Relaxed crystal structures

CsSr2Cr2F11 (I4/mmm), relaxed in r2SCAN+U:
{"group": "I4/mmm", "cell": {"a": 5.815, "c": 14.968}, "sites": [["Cs", "2a", 0, 0, 0], ["Sr", "4d", 0, 0.5, 0.25], ["Cr", "4e", 0, 0, 0.3705], ["F", "2b", 0, 0, 0.5], ["F", "4e", 0, 0, 0.2452], ["F", "16m", 0.2306, 0.2306, 0.3596]]}
